Relaxed point defects in KC (I41/acd)

Each is one defect in a periodic cell, named by the atoms that it adds and removes. Nearby atoms may have rearranged, and its site needn't be the most stable one. Unless it was free, the lattice is the bulk crystal's, which may come from another functional.

C in place of one K atom (C33K31, charge -2, atomic moments summing to 0.3 μB), loosely relaxed in r2SCAN+rVV10:
64
Lattice="-7.5568 -7.5568 0 7.5568 -7.5568 0 0 0 14.4577" pbc="T T T"
K -1.764 -7.985 0.042
K 1.812 -3.401 0.024
K 1.84 -11.021 0.053
K 5.756 -7.868 0.065
K 1.961 -7.17 0.084
K -1.924 -4.219 0.072
C 0.001 -13.225 0.695
C -3.984 -9.218 1.452
C 4.269 -9.895 1.836
C -0.652 -13.579 1.918
C 0.472 -12.645 1.91
C 3.351 -9.031 1.858
C -0.44 -6.109 1.859
C 0.49 -5.26 1.857
C -3.148 -9.987 1.994
K -2.506 -7.582 3.636
K 1.449 -7.601 3.642
K -1.365 -3.747 3.622
K -1.357 -11.472 3.744
K 2.387 -11.416 3.709
K 5.355 -7.648 3.732
K 2.374 -3.675 3.662
C -3.171 -5.166 5.406
C 0.467 -9.905 5.549
C -0.436 -9.033 5.453
C 3.344 -6.181 5.475
C 4.204 -5.265 5.544
C 0.414 -2.463 5.543
C -0.478 -1.579 5.625
C -4.01 -6.03 5.767
K -5.679 -8.009 7.1
K 1.905 -11.811 7.332
K -1.871 -10.925 7.272
K 1.93 -8.05 7.289
K -1.819 -7.172 7.286
K 5.664 -7.186 7.322
K 1.889 -4.279 7.277
K -1.902 -3.426 7.339
C -4.231 -9.914 9.023
C -3.316 -9.047 9.048
C 0.44 -13.705 9.07
C -0.455 -12.817 9.084
C 3.33 -9.93 9.136
C 4.231 -9.048 9.146
C 0.472 -6.166 9.076
C -0.424 -5.281 9.143
K -2.35 -11.379 10.822
K -5.191 -7.559 10.789
K -1.447 -7.607 10.842
K 1.459 -3.776 10.831
K 1.439 -11.407 10.934
K 2.303 -7.62 10.886
K 6.127 -7.554 10.931
K -2.278 -3.767 10.904
C -0.475 -9.845 12.556
C -3.254 -6.149 12.646
C 4.137 -6.146 12.628
C -4.12 -5.237 12.63
C 3.272 -5.227 12.642
C 0.5 -1.534 12.555
C 0.473 -9.035 12.727
C -0.45 -2.341 12.737
K -2.077 -11.628 14.35
K -5.487 -7.279 14.39

One interstitial K atom (C64K65, charge +1), loosely relaxed in r2SCAN+rVV10:
129
Lattice="-15.1136 0 0 0 -15.1136 0 -7.5568 -7.5568 14.4577" pbc="T T T"
K -13.208 -14.661 0.006
K -5.645 -14.673 0.024
K -9.459 -11.786 0.014
K -1.891 -11.776 0.024
K -13.201 -10.905 0.01
K -5.664 -10.889 0.004
K -9.476 -8.009 0.009
K -13.223 -7.114 0.008
K -9.441 -4.224 0.002
K -13.195 -3.325 -0.001
K -9.461 -0.427 0.007
K -1.883 -0.446 0.001
C -15.57 -13.678 1.818
C -7.983 -13.664 1.813
C -14.681 -12.786 1.818
C -7.094 -12.772 1.812
C -10.902 -9.858 1.834
C -3.406 -9.798 1.833
C -11.794 -8.969 1.836
C -4.158 -8.788 1.771
C -7.888 -6.023 1.799
C -14.774 -5.307 1.8
C -3.387 -2.558 1.752
C -10.878 -2.361 1.818
C -11.771 -1.472 1.818
C -4.134 -1.546 1.833
C -15.782 -6.063 1.87
K -3.771 -5.669 1.858
C -6.875 -5.275 1.871
K -13.649 -15.1 3.625
K -9.912 -15.094 3.626
K -6.125 -15.078 3.631
K -2.331 -15.117 3.63
K -16.543 -11.378 3.641
K -12.78 -11.326 3.639
K -9.025 -11.35 3.627
K -5.221 -11.343 3.624
K -6.181 -7.643 3.644
K -9.876 -7.528 3.614
K -12.779 -3.796 3.611
K -8.995 -3.773 3.631
K -16.482 -3.689 3.639
K -13.673 -7.537 3.65
K -2.233 -7.77 3.796
K -5.315 -3.564 3.785
C -4.226 -6.107 5.257
C -3.331 -5.22 5.25
C -14.639 -17.431 5.434
C -15.531 -16.542 5.434
C -11.792 -13.658 5.442
C -4.228 -13.676 5.416
C -10.902 -12.767 5.442
C -3.338 -12.784 5.416
C -7.128 -9.91 5.431
C -8.02 -9.021 5.431
C -11.769 -6.101 5.412
C -10.878 -5.212 5.411
C -7.174 -17.382 5.475
C -8.062 -16.49 5.465
C -14.653 -9.95 5.49
C -15.493 -9.014 5.51
K -16.991 -18.442 7.213
K -9.464 -18.422 7.25
K -16.99 -14.663 7.234
K -5.684 -11.788 7.239
K -5.67 -8.003 7.214
K -17.002 -7.079 7.246
K -9.453 -7.117 7.234
K -13.199 -4.21 7.247
K -5.68 -4.229 7.22
K -13.22 -15.547 7.259
K -5.695 -15.535 7.265
K -9.48 -14.635 7.273
K -13.213 -11.792 7.281
K -16.995 -10.914 7.27
K -9.452 -10.888 7.257
K -13.201 -7.997 7.257
C -19.344 -17.462 8.999
C -18.455 -16.569 9.001
C -19.336 -9.88 9.014
C -18.448 -8.987 9.014
C -14.664 -6.1 9.024
C -7.101 -6.105 9.004
C -15.557 -5.211 9.02
C -7.994 -5.216 9.007
C -11.779 -17.436 9.081
C -10.891 -16.543 9.083
C -14.67 -13.675 9.084
C -7.12 -13.661 9.084
C -15.563 -12.786 9.083
C -8.012 -12.773 9.084
C -11.774 -9.886 9.076
C -10.885 -8.994 9.074
K -17.465 -18.909 10.82
K -9.88 -18.907 10.848
K -6.103 -18.896 10.828
K -16.586 -15.136 10.831
K -6.089 -11.318 10.831
K -20.318 -7.526 10.819
K -16.558 -7.544 10.838
K -8.983 -7.526 10.84
K -13.675 -18.907 10.852
K -20.325 -15.125 10.852
K -12.779 -15.113 10.853
K -8.995 -15.116 10.874
K -17.458 -11.318 10.86
K -13.679 -11.321 10.863
K -9.901 -11.32 10.853
K -12.778 -7.534 10.854
C -15.615 -17.496 12.63
C -14.723 -16.608 12.619
C -7.95 -9.835 12.609
C -7.058 -8.947 12.62
C -18.444 -21.221 12.652
C -10.881 -21.224 12.687
C -19.334 -20.33 12.652
C -11.77 -20.332 12.688
C -7.979 -17.472 12.655
C -7.089 -16.58 12.655
C -18.445 -13.673 12.679
C -19.337 -12.783 12.679
C -15.572 -9.864 12.657
C -14.682 -8.972 12.656
C -10.89 -13.667 12.814
C -11.785 -12.78 12.791
K -13.405 -14.756 14.303
K -9.254 -11.697 14.294
K -9.369 -15.627 14.436
K -13.293 -10.829 14.432
